Relaxed structures from a DFT study of interstitial C near the interface of SiO2 on the polar faces of 4H-SiC

They can include metastable forms and reference structures, such as a clean host or a free molecule. Learned potentials proposed many of the starting structures, and made any amorphous part.

A periodic cell (C92H8O63Si120, charge +1, net moment 1 μB), relaxed in HSE06:
283
Lattice="11.0972 0 0 -0.4268 11.089 0 -0.8096 0.6209 25.9901" pbc="T T T"
C 4.057 4.637 0.519
C 3.16 7.624 0.63
C 7.96 1.05 0.74
C 4.929 1.639 0.655
C 0.97 5.302 0.733
C 6.152 6.865 0.71
C 8.268 9.037 0.708
C 10.846 0.117 0.774
C 1.884 2.383 0.771
C 10.013 3.056 0.793
C 7.029 3.893 0.786
C 9.182 6.071 0.81
C 0.178 8.292 0.814
C 5.301 9.82 0.787
C 2.314 10.562 0.77
Si 2.748 5.853 1.193
Si 3.622 2.895 1.254
Si 5.739 5.133 1.314
Si 4.876 8.09 1.345
Si 7.03 10.331 1.287
Si 1.455 0.664 1.397
Si 6.595 2.178 1.364
Si 0.605 3.579 1.4
Si 8.734 4.322 1.403
Si -0.229 6.586 1.45
Si 7.852 7.327 1.359
Si 1.889 8.823 1.359
Si 9.976 9.504 1.391
Si 4.032 11.046 1.375
Si 9.628 1.369 1.511
C 2.749 5.845 3.131
C 6.592 2.153 3.243
C 3.619 2.9 3.17
C 5.726 5.113 3.203
C 7.874 7.321 3.236
C 4.874 8.074 3.221
C 1.903 8.806 3.238
C 7.032 10.315 3.198
C 4.033 11.038 3.247
C 1.466 0.669 3.268
C 9.6 1.391 3.34
C 0.617 3.611 3.269
C 8.734 4.359 3.268
C -0.224 6.573 3.295
C 9.997 9.523 3.265
Si 2.339 4.127 3.832
Si 4.447 6.343 3.833
Si 6.59 8.573 3.842
Si 6.169 0.43 3.871
Si 3.183 1.179 3.867
Si 0.209 1.897 3.931
Si 8.296 2.635 3.899
Si 5.308 3.387 3.853
Si 10.443 4.845 3.901
Si 7.437 5.596 3.862
Si 1.494 7.073 3.86
Si 9.579 7.806 3.896
Si 3.604 9.309 3.874
Si 0.616 10.027 3.889
Si 8.723 10.752 3.908
C 5.311 3.381 5.746
C 2.343 4.126 5.736
C 7.441 5.596 5.748
C 4.452 6.344 5.73
C 1.493 7.073 5.749
C 6.588 8.566 5.736
C 6.168 0.417 5.756
C 3.183 1.173 5.762
C 0.2 1.898 5.798
C 8.295 2.632 5.773
C 10.442 4.849 5.773
C 9.583 7.808 5.773
C 3.606 9.305 5.762
C 0.621 10.03 5.777
C 8.723 10.755 5.782
Si 1.481 0.669 6.409
Si 9.578 1.396 6.39
Si 6.584 2.138 6.382
Si 3.612 2.893 6.392
Si 0.64 3.629 6.386
Si 8.726 4.361 6.378
Si 5.728 5.112 6.365
Si 2.762 5.844 6.388
Si -0.217 6.579 6.375
Si 7.863 7.328 6.366
Si 4.883 8.067 6.375
Si 1.907 8.798 6.394
Si 10.009 9.532 6.404
Si 7.014 10.278 6.4
Si 4.036 11.027 6.395
C 5.726 5.113 8.244
C -0.211 6.582 8.247
C 7.861 7.333 8.237
C 1.479 0.671 8.294
C 9.577 1.391 8.258
C 6.58 2.127 8.26
C 3.613 2.886 8.287
C 0.646 3.629 8.259
C 8.731 4.358 8.251
C 2.759 5.842 8.281
C 4.886 8.064 8.266
C 1.907 8.797 8.28
C 10.011 9.536 8.283
C 7.014 10.28 8.287
C 4.034 11.022 8.288
Si 6.991 3.858 8.837
Si 9.163 6.116 8.826
Si 7.874 0.919 8.917
Si 4.882 1.652 8.942
Si 1.91 2.402 8.928
Si 10.041 3.106 8.851
Si 4.034 4.609 8.92
Si 1.053 5.347 8.914
Si 6.164 6.832 8.89
Si 3.189 7.566 8.918
Si 0.198 8.301 8.903
Si 8.296 9.046 8.903
Si 5.308 9.784 8.923
Si 2.332 10.523 8.918
Si -0.664 11.267 8.91
C 10.054 3.093 10.709
C 6.983 3.847 10.685
C 9.163 6.121 10.672
C 7.878 0.922 10.824
C 1.908 2.409 10.831
C 4.038 4.608 10.824
C 1.052 5.342 10.821
C 6.166 6.83 10.784
C 3.193 7.566 10.822
C 0.194 8.294 10.79
C 8.296 9.044 10.794
C 5.309 9.783 10.825
C 2.327 10.523 10.804
C -0.668 11.274 10.799
C 4.88 1.65 10.868
Si 8.733 4.354 11.09
Si 1.472 0.675 11.409
Si 6.606 2.163 11.449
Si 5.772 5.092 11.388
Si -0.257 6.56 11.397
Si 7.883 7.298 11.386
Si 1.897 8.797 11.418
Si 10.014 9.541 11.393
Si 7.021 10.278 11.435
Si 9.587 1.426 11.451
Si 3.601 2.9 11.501
Si 0.604 3.621 11.459
Si 2.765 5.842 11.455
Si 4.902 8.059 11.463
Si 4.021 10.997 11.478
C 8.74 4.336 12.813
C 1.476 0.676 13.267
C 5.818 5.079 13.269
C -0.284 6.529 13.297
C 7.902 7.267 13.282
C 1.879 8.792 13.292
C 10.017 9.555 13.262
C 7.022 10.276 13.321
C 9.583 1.452 13.426
C 6.621 2.174 13.381
C 0.564 3.624 13.415
C 2.785 5.855 13.361
C 4.92 8.052 13.406
C 4.019 10.977 13.401
C 3.582 2.919 13.463
Si 10.193 4.79 13.843
Si 7.639 5.434 13.788
Si 9.597 7.812 13.843
Si 8.356 2.88 13.87
Si 4.557 6.295 13.921
Si 1.421 7.068 13.893
Si 0.618 10.041 13.879
Si 8.73 10.775 13.92
Si 6.172 0.423 13.953
Si 3.162 1.145 13.96
Si 0.222 1.87 13.992
Si 5.349 3.411 13.957
Si 2.247 4.193 14.044
Si 6.666 8.524 13.956
Si 3.556 9.212 14.029
C 8.719 4.405 15.128
H 1.267 7.137 15.342
O 9.542 7.944 15.475
O 0.672 10.204 15.526
O 6.075 0.413 15.572
O 2.951 1.024 15.593
O 5.51 3.623 15.59
O 4.792 6.158 15.554
O 6.995 8.564 15.589
O 8.737 10.518 15.554
O 0.418 1.647 15.657
O 1.999 4.479 15.67
O 3.324 8.932 15.65
Si 8.491 9.008 16.113
Si 1.526 0.536 16.206
H 8.703 4.447 16.213
Si 5.191 4.908 16.513
Si 6.246 0.741 17.122
H 10.405 1.698 17.107
Si 2.413 5.134 17.096
O 2.44 6.747 17.113
Si 3.074 8.246 17.107
O 7.475 1.776 17.281
O 3.89 4.574 17.417
O 4.923 1.468 17.721
O 6.279 5.26 17.653
O 8.754 8.964 17.686
O 4.527 8.198 17.802
O 1.206 11.489 17.814
O 6.08 10.414 17.878
O 10.024 1.53 17.98
O 2.074 9.097 18.061
Si 8.608 2.165 18.357
O 1.537 4.585 18.358
O 8.754 3.786 18.485
Si 5.578 9.074 18.639
O 8.957 6.496 18.696
Si 8.388 8 18.916
Si 1.481 10.325 18.926
O 6.782 8.074 19.044
Si 4.574 2.197 19.118
O 2.991 2.523 19.218
Si 5.887 5.031 19.244
O 5.449 3.493 19.435
Si 8.71 5.081 19.448
Si 1.905 3.621 19.609
H 4.864 5.952 19.733
O 0.083 10.029 19.688
O 8.114 1.517 19.758
O 4.87 9.547 20.002
O 7.245 5.201 20.119
O 0.537 2.974 20.186
O 2.516 10.655 20.152
O 4.977 1.151 20.268
O 9.063 8.593 20.254
O 1.418 7.196 20.439
O 9.841 4.886 20.601
Si 4.063 10.763 20.662
Si 10.043 9.749 20.786
O 2.522 4.478 20.904
Si -0.532 3.587 21.241
Si 8.61 1.207 21.251
O 9.188 11.025 21.253
C 1.126 6.788 21.49
O 9.499 2.496 21.706
O -0.346 9.123 22.131
O 7.314 0.971 22.198
Si 1.766 5.014 22.209
O 4.497 10.694 22.223
O 0.401 4.202 22.469
Si 0.073 7.783 22.856
Si 5.603 11.542 23.066
O 9.983 6.767 23.207
O 2.538 5.516 23.503
O 5.212 1.586 23.847
O 1.202 7.902 23.971
O 8.852 4.449 24.109
O 4.056 3.7 24.217
O 9.757 2.029 24.322
O 5.072 5.995 24.321
O 3.938 8.181 24.273
O 6.674 8.253 24.298
O 2.357 10.114 24.339
O 8.706 10.377 24.348
O 6.159 10.659 24.284
O -0.009 11.24 24.35
O 2.616 1.579 24.376
Si 9.589 5.855 24.51
Si 3.693 5.176 24.653
Si 4.065 2.206 24.769
Si 5.324 7.517 24.841
Si 2.463 8.577 24.79
Si 7.304 9.687 24.848
Si 1.487 11.326 24.927
Si 9.625 11.629 24.907
Si 8.798 3.111 25.067
O -0.084 5.701 25.298
O 7.449 2.138 25.35
O 8.55 6.755 25.361
H 0.994 3.007 25.668
H 6.255 4.501 25.682
H -0.661 8.878 25.71
H 4.468 10.456 25.685

A periodic cell (C92H8O63Si120), relaxed in HSE06:
283
Lattice="11.0972 0 0 -0.4268 11.089 0 -0.8096 0.6209 25.9901" pbc="T T T"
C 4.058 4.638 0.519
C 3.163 7.632 0.636
C 7.961 1.056 0.742
C 4.931 1.638 0.669
C 0.969 5.307 0.735
C 6.151 6.87 0.715
C 8.269 9.039 0.711
C 10.848 0.122 0.78
C 1.885 2.388 0.777
C 10.013 3.059 0.802
C 7.03 3.897 0.792
C 9.183 6.076 0.813
C 0.179 8.297 0.818
C 5.303 9.824 0.793
C 2.315 10.568 0.777
Si 2.75 5.858 1.184
Si 3.625 2.902 1.252
Si 5.735 5.136 1.308
Si 4.872 8.093 1.343
Si 7.032 10.334 1.283
Si 1.456 0.669 1.397
Si 6.595 2.182 1.366
Si 0.605 3.586 1.399
Si 8.736 4.327 1.4
Si -0.228 6.591 1.448
Si 7.851 7.329 1.357
Si 1.891 8.826 1.357
Si 9.978 9.508 1.388
Si 4.032 11.048 1.379
Si 9.63 1.373 1.51
C 2.75 5.847 3.133
C 6.593 2.156 3.248
C 3.619 2.902 3.174
C 5.726 5.116 3.205
C 7.874 7.324 3.239
C 4.875 8.077 3.225
C 1.903 8.809 3.242
C 7.032 10.318 3.199
C 1.467 0.672 3.273
C 9.6 1.393 3.343
C 0.618 3.613 3.274
C 8.734 4.362 3.271
C -0.223 6.576 3.299
C 9.997 9.526 3.268
C 4.033 11.039 3.254
Si 2.34 4.13 3.83
Si 4.447 6.345 3.831
Si 6.59 8.576 3.841
Si 6.17 0.433 3.87
Si 3.183 1.182 3.867
Si 0.209 1.9 3.93
Si 8.297 2.638 3.898
Si 5.308 3.391 3.852
Si 10.444 4.848 3.9
Si 7.436 5.599 3.861
Si 1.496 7.075 3.859
Si 9.58 7.808 3.895
Si 3.605 9.31 3.874
Si 0.616 10.03 3.889
Si 8.724 10.755 3.906
C 5.312 3.382 5.749
C 2.343 4.127 5.738
C 7.441 5.598 5.749
C 4.452 6.345 5.732
C 6.589 8.568 5.738
C 6.169 0.418 5.759
C 3.183 1.175 5.766
C 0.2 1.899 5.801
C 8.296 2.634 5.776
C 10.442 4.851 5.775
C 1.493 7.075 5.751
C 9.584 7.809 5.774
C 3.606 9.306 5.765
C 0.621 10.031 5.78
C 8.723 10.756 5.784
Si 1.481 0.67 6.408
Si 9.578 1.397 6.39
Si 6.584 2.139 6.382
Si 3.612 2.894 6.392
Si 0.64 3.631 6.385
Si 8.727 4.363 6.377
Si 5.728 5.113 6.364
Si 2.762 5.845 6.387
Si -0.216 6.58 6.374
Si 7.863 7.329 6.365
Si 4.884 8.068 6.374
Si 1.907 8.799 6.394
Si 10.01 9.533 6.403
Si 7.014 10.279 6.399
Si 4.036 11.028 6.395
C 5.726 5.113 8.245
C -0.211 6.582 8.248
C 7.862 7.333 8.238
C 1.479 0.671 8.295
C 9.577 1.392 8.259
C 6.58 2.127 8.261
C 3.613 2.886 8.288
C 0.646 3.629 8.26
C 8.731 4.358 8.252
C 2.759 5.842 8.282
C 4.886 8.065 8.267
C 1.908 8.797 8.281
C 10.011 9.536 8.284
C 7.014 10.28 8.288
C 4.034 11.022 8.289
Si 6.991 3.858 8.837
Si 9.163 6.116 8.826
Si 7.874 0.919 8.917
Si 4.882 1.652 8.943
Si 1.91 2.402 8.928
Si 10.041 3.106 8.851
Si 4.034 4.609 8.921
Si 1.053 5.347 8.914
Si 6.164 6.832 8.89
Si 3.189 7.566 8.919
Si 0.198 8.301 8.903
Si 8.297 9.046 8.903
Si 5.308 9.784 8.923
Si 2.332 10.523 8.918
Si -0.664 11.267 8.91
C 10.054 3.092 10.709
C 6.983 3.846 10.684
C 9.163 6.119 10.671
C 7.878 0.921 10.824
C 1.908 2.408 10.831
C 4.038 4.607 10.824
C 1.053 5.34 10.821
C 6.166 6.829 10.784
C 3.194 7.565 10.821
C 0.194 8.293 10.79
C 8.296 9.043 10.794
C 5.309 9.782 10.824
C 2.327 10.522 10.803
C -0.668 11.273 10.798
C 4.879 1.649 10.868
Si 8.733 4.352 11.09
Si 1.472 0.674 11.409
Si 5.772 5.091 11.388
Si -0.257 6.559 11.397
Si 7.883 7.297 11.386
Si 1.897 8.796 11.418
Si 10.014 9.54 11.393
Si 7.021 10.277 11.436
Si 9.587 1.424 11.454
Si 6.606 2.162 11.45
Si 3.6 2.899 11.503
Si 0.604 3.619 11.46
Si 2.765 5.841 11.457
Si 4.902 8.058 11.464
Si 4.021 10.995 11.48
C 8.74 4.333 12.812
C 1.475 0.674 13.264
C 5.819 5.076 13.265
C -0.284 6.527 13.295
C 7.902 7.264 13.279
C 1.878 8.79 13.29
C 10.016 9.553 13.259
C 7.022 10.274 13.319
C 9.582 1.449 13.427
C 6.621 2.172 13.38
C 0.564 3.622 13.413
C 2.785 5.854 13.361
C 4.921 8.05 13.403
C 4.018 10.974 13.4
C 3.581 2.917 13.463
Si 10.193 4.788 13.843
Si 7.639 5.431 13.788
Si 9.596 7.809 13.842
Si 8.356 2.877 13.872
Si 4.558 6.293 13.921
Si 1.421 7.067 13.895
Si 0.618 10.04 13.879
Si 8.729 10.77 13.923
Si 6.172 0.42 13.955
Si 3.16 1.141 13.963
Si 0.224 1.867 13.995
Si 5.349 3.409 13.957
Si 2.246 4.192 14.048
Si 6.666 8.521 13.956
Si 3.555 9.207 14.034
C 8.719 4.404 15.127
H 1.261 7.136 15.342
O 4.805 6.158 15.547
O 9.54 7.94 15.471
O 0.668 10.203 15.521
O 6.076 0.408 15.569
O 2.948 1.017 15.592
O 5.513 3.623 15.586
O 6.996 8.557 15.585
O 3.324 8.922 15.647
O 8.736 10.509 15.553
O 0.422 1.644 15.655
O 1.992 4.477 15.665
Si 8.49 9 16.12
Si 1.525 0.528 16.217
H 8.701 4.446 16.212
Si 5.189 4.908 16.514
Si 6.248 0.727 17.125
H 10.407 1.713 17.122
Si 2.402 5.126 17.104
O 2.44 6.739 17.085
Si 3.066 8.238 17.113
O 7.472 1.767 17.275
O 3.885 4.568 17.4
O 6.276 5.26 17.649
O 4.919 1.438 17.72
O 8.755 8.949 17.687
O 4.524 8.193 17.795
O 1.2 11.474 17.816
O 6.093 10.393 17.86
O 10.008 1.517 17.979
O 2.061 9.099 18.038
O 1.529 4.561 18.344
Si 8.6 2.168 18.358
O 8.742 3.79 18.454
Si 5.58 9.062 18.635
O 8.948 6.483 18.695
Si 8.393 7.988 18.929
Si 1.462 10.301 18.937
O 6.783 8.061 19.036
Si 4.557 2.183 19.11
O 2.978 2.509 19.178
Si 5.882 5.015 19.242
O 5.449 3.473 19.403
Si 8.711 5.067 19.451
Si 1.907 3.616 19.62
H 4.853 5.931 19.726
O 0.054 10.053 19.682
O 8.097 1.539 19.761
O 4.879 9.551 19.99
O 7.239 5.181 20.113
O 2.511 10.638 20.147
O 0.527 2.959 20.161
O 4.958 1.146 20.27
O 9.059 8.586 20.259
O 1.488 7.247 20.435
O 9.824 4.851 20.6
Si 4.054 10.751 20.659
Si 10.044 9.739 20.808
O 2.546 4.429 20.898
Si 8.61 1.212 21.249
O 9.155 11.014 21.232
Si -0.508 3.578 21.254
C 1.16 6.804 21.52
O 9.512 2.482 21.714
Si 1.747 5.11 22.141
O 7.307 0.978 22.197
O -0.372 9.163 22.165
O 4.503 10.677 22.215
O 0.428 4.18 22.455
Si 0.13 7.763 22.769
Si 5.603 11.53 23.059
O 9.986 6.798 23.216
O 2.538 5.454 23.515
O 5.201 1.551 23.857
O 1.152 7.946 24.025
O 8.843 4.474 24.128
O 9.753 2.041 24.335
O 4.157 3.704 24.263
O 5.071 6.008 24.327
O 3.928 8.196 24.286
O 6.673 8.254 24.308
O 6.168 10.655 24.282
O 2.614 1.609 24.398
O 2.382 10.139 24.359
O 8.709 10.389 24.36
O -0.003 11.264 24.36
Si 9.602 5.888 24.492
Si 3.69 5.171 24.631
Si 4.077 2.207 24.778
Si 5.312 7.527 24.839
Si 2.437 8.584 24.78
Si 7.311 9.685 24.847
Si 1.495 11.342 24.928
Si 9.628 11.641 24.908
Si 8.797 3.132 25.068
O -0.089 5.684 25.311
O 7.444 2.156 25.357
O 8.564 6.776 25.372
H 0.995 3.017 25.673
H 6.249 4.503 25.688
H -0.651 8.874 25.714
H 4.463 10.459 25.691

A periodic cell (C92H8O63Si120, charge -1, net moment 1 μB), relaxed in HSE06:
283
Lattice="11.0972 0 0 -0.4268 11.089 0 -0.8096 0.6209 25.9901" pbc="T T T"
C 4.045 4.649 0.626
C 4.908 1.648 0.67
C 6.115 6.882 0.738
C 3.124 7.647 0.673
C 8.238 9.055 0.716
C 10.81 0.155 0.775
C 7.916 1.061 0.776
C 1.86 2.418 0.778
C 9.969 3.096 0.758
C 6.998 3.916 0.826
C 0.145 8.318 0.84
C 5.269 9.831 0.804
C 2.274 10.589 0.777
C 1.008 5.383 0.854
C 9.174 6.075 0.851
Si 2.677 5.866 1.241
Si 3.597 2.917 1.279
Si 0.597 3.703 1.313
Si 6.997 10.344 1.297
Si 1.423 0.705 1.393
Si 6.56 2.199 1.387
Si 8.713 4.342 1.417
Si 5.708 5.151 1.358
Si -0.187 6.565 1.441
Si 7.835 7.334 1.357
Si 4.83 8.102 1.36
Si 1.852 8.841 1.371
Si 9.954 9.528 1.385
Si 3.997 11.061 1.373
Si 9.606 1.415 1.496
C 3.598 2.912 3.196
C 5.718 5.135 3.247
C 2.77 5.878 3.203
C 7.855 7.34 3.247
C 4.857 8.094 3.245
C 7.009 10.332 3.211
C 1.442 0.69 3.274
C 9.578 1.417 3.336
C 6.567 2.172 3.268
C 0.592 3.626 3.252
C 8.717 4.375 3.289
C -0.253 6.61 3.324
C 1.88 8.828 3.257
C 9.972 9.55 3.27
C 4.008 11.053 3.256
Si 2.311 4.154 3.822
Si 6.572 8.589 3.843
Si 6.145 0.447 3.87
Si 3.158 1.196 3.866
Si 0.19 1.931 3.914
Si 8.278 2.655 3.9
Si 5.286 3.409 3.866
Si 10.438 4.869 3.888
Si 7.428 5.614 3.871
Si 4.438 6.364 3.866
Si 1.477 7.084 3.865
Si 9.565 7.825 3.894
Si 3.583 9.324 3.876
Si 0.593 10.048 3.884
Si 8.705 10.778 3.897
C 2.327 4.137 5.743
C 6.577 8.58 5.745
C 6.152 0.429 5.763
C 3.167 1.183 5.77
C 0.184 1.91 5.798
C 8.281 2.645 5.781
C 5.297 3.395 5.764
C 10.43 4.862 5.777
C 7.434 5.611 5.763
C 4.451 6.361 5.764
C 1.48 7.09 5.765
C 9.565 7.828 5.783
C 3.592 9.317 5.772
C 0.604 10.044 5.781
C 8.707 10.773 5.782
Si 1.463 0.681 6.399
Si 9.566 1.409 6.381
Si 6.571 2.15 6.377
Si 3.595 2.905 6.385
Si 0.626 3.641 6.375
Si 8.72 4.374 6.371
Si 5.722 5.125 6.369
Si 2.751 5.857 6.38
Si -0.231 6.593 6.364
Si 7.852 7.343 6.364
Si 4.874 8.082 6.377
Si 1.891 8.811 6.388
Si 9.994 9.547 6.396
Si 7.002 10.291 6.392
Si 4.02 11.037 6.39
C -0.222 6.59 8.245
C 7.852 7.34 8.241
C 1.469 0.678 8.292
C 9.568 1.398 8.257
C 6.573 2.132 8.261
C 3.604 2.892 8.286
C 0.636 3.635 8.257
C 8.723 4.363 8.253
C 5.721 5.118 8.251
C 2.751 5.849 8.281
C 4.88 8.075 8.271
C 1.898 8.807 8.28
C 10.002 9.545 8.283
C 7.006 10.288 8.287
C 4.026 11.028 8.288
Si 10.033 3.11 8.841
Si 6.985 3.862 8.831
Si 9.155 6.12 8.817
Si 7.868 0.924 8.909
Si 4.875 1.657 8.93
Si 1.901 2.407 8.914
Si 4.027 4.614 8.908
Si 1.044 5.352 8.899
Si 6.156 6.838 8.884
Si 3.181 7.574 8.906
Si 0.189 8.307 8.892
Si 8.29 9.052 8.895
Si 5.301 9.792 8.916
Si 2.323 10.53 8.907
Si -0.673 11.273 8.901
C 10.049 3.09 10.702
C 6.98 3.845 10.682
C 9.159 6.118 10.666
C 7.876 0.921 10.82
C 1.904 2.408 10.819
C 4.036 4.608 10.813
C 1.049 5.341 10.809
C 6.162 6.829 10.78
C 3.191 7.57 10.809
C 0.191 8.294 10.783
C 8.294 9.042 10.788
C 5.308 9.784 10.819
C 2.323 10.524 10.796
C -0.672 11.274 10.794
C 4.879 1.648 10.857
Si 8.73 4.351 11.079
Si 1.468 0.675 11.394
Si 9.584 1.423 11.445
Si 6.604 2.161 11.439
Si 0.599 3.618 11.438
Si 5.769 5.089 11.375
Si 2.765 5.845 11.429
Si -0.26 6.557 11.379
Si 7.88 7.295 11.373
Si 4.899 8.059 11.45
Si 1.895 8.798 11.402
Si 10.011 9.54 11.381
Si 7.022 10.275 11.423
Si 3.6 2.896 11.475
Si 4.019 10.996 11.464
C 8.74 4.326 12.803
C 1.476 0.669 13.251
C 5.82 5.07 13.256
C 2.791 5.855 13.327
C -0.282 6.52 13.277
C 7.903 7.257 13.266
C 1.882 8.786 13.277
C 10.018 9.547 13.25
C 7.028 10.264 13.307
C 9.583 1.442 13.427
C 6.621 2.165 13.374
C 3.585 2.908 13.426
C 0.564 3.615 13.389
C 4.922 8.047 13.391
C 4.021 10.971 13.385
Si 10.196 4.782 13.826
Si 7.641 5.426 13.776
Si 9.6 7.8 13.821
Si 6.177 0.407 13.933
Si 3.164 1.138 13.937
Si 8.357 2.872 13.864
Si 5.344 3.401 13.936
Si 4.561 6.289 13.901
Si 1.424 7.059 13.868
Si 6.668 8.512 13.94
Si 0.621 10.033 13.861
Si 8.732 10.759 13.92
Si 0.227 1.863 13.98
Si 2.26 4.184 13.978
Si 3.559 9.206 14.015
C 8.722 4.399 15.118
H 1.264 7.125 15.315
O 4.809 6.154 15.532
O 9.55 7.916 15.451
O 0.679 10.194 15.504
O 5.674 11.442 15.546
O 2.96 1.019 15.569
O 0.432 1.638 15.642
O 5.474 3.604 15.57
O 2.049 4.469 15.585
O 6.999 8.531 15.57
O 3.337 8.929 15.636
O 8.738 10.479 15.551
Si 8.494 8.964 16.105
Si 1.54 0.522 16.189
H 8.707 4.438 16.202
Si 5.192 4.899 16.494
Si 2.404 5.132 17.012
Si 6.296 0.664 17.097
H 10.423 1.612 17.098
O 2.428 6.742 17.052
Si 3.084 8.229 17.089
O 7.512 1.713 17.241
O 3.884 4.616 17.4
O 6.327 5.198 17.599
O 4.97 1.375 17.684
O 8.761 8.864 17.67
O 4.539 8.164 17.779
O 6.147 10.333 17.834
O 1.225 11.452 17.785
O 10.029 1.383 17.95
O 2.078 9.063 18.039
O 1.429 4.49 18.129
Si 8.64 2.07 18.339
O 8.826 3.686 18.433
Si 5.606 9.02 18.624
O 8.974 6.383 18.68
Si 8.408 7.89 18.904
Si 1.471 10.285 18.907
Si 4.567 2.146 19.043
O 2.987 2.463 18.985
O 6.796 7.998 19.027
Si 5.958 4.969 19.201
O 5.423 3.456 19.351
Si 1.885 3.557 19.388
Si 8.79 4.956 19.442
O 0.048 10.003 19.602
O 8.111 1.433 19.729
H 5.013 5.96 19.673
O 0.577 2.843 19.996
O 4.892 9.55 19.957
O 7.312 5.044 20.087
O 2.506 10.606 20.129
O 4.922 1.139 20.238
O 9.1 8.472 20.222
O 9.901 4.715 20.59
Si 4.052 10.736 20.642
C 2.788 4.555 20.733
Si 10.072 9.64 20.753
O 3.031 5.695 20.856
Si 8.626 1.1 21.222
Si -0.401 3.413 21.162
O 9.133 10.868 21.208
O 9.612 2.325 21.622
O -0.216 9.042 22.014
O 0.651 6.452 22.136
O 7.314 0.937 22.17
O 4.503 10.675 22.191
O 0.642 3.838 22.322
Si -0.063 7.704 22.88
Si 5.585 11.544 23.051
Si 0.864 5.204 23.159
O 9.54 7.121 23.243
O 5.171 1.595 23.791
O 2.273 5.417 23.881
O 8.364 4.492 24.088
O 0.949 7.978 24.132
O 9.597 2.093 24.312
O 4.093 3.735 24.284
O -0.325 5.169 24.253
Si 9.302 5.86 24.276
O 3.824 8.221 24.312
O 6.594 8.264 24.335
O 2.255 10.119 24.342
O 6.124 10.674 24.282
O -0.067 11.379 24.342
O 2.612 1.593 24.388
O 4.934 6.035 24.351
O 8.658 10.425 24.36
Si 4.058 2.225 24.768
Si 3.6 5.167 24.767
Si 2.315 8.573 24.817
Si 9.981 0.62 24.904
Si 5.212 7.548 24.865
Si 7.267 9.697 24.857
Si 1.435 11.361 24.926
Si 8.618 3.177 25.048
O 7.317 2.159 25.383
O 8.578 6.719 25.428
H 1.006 3.023 25.672
H 6.206 4.538 25.722
H -0.673 8.878 25.738
H 4.426 10.454 25.701
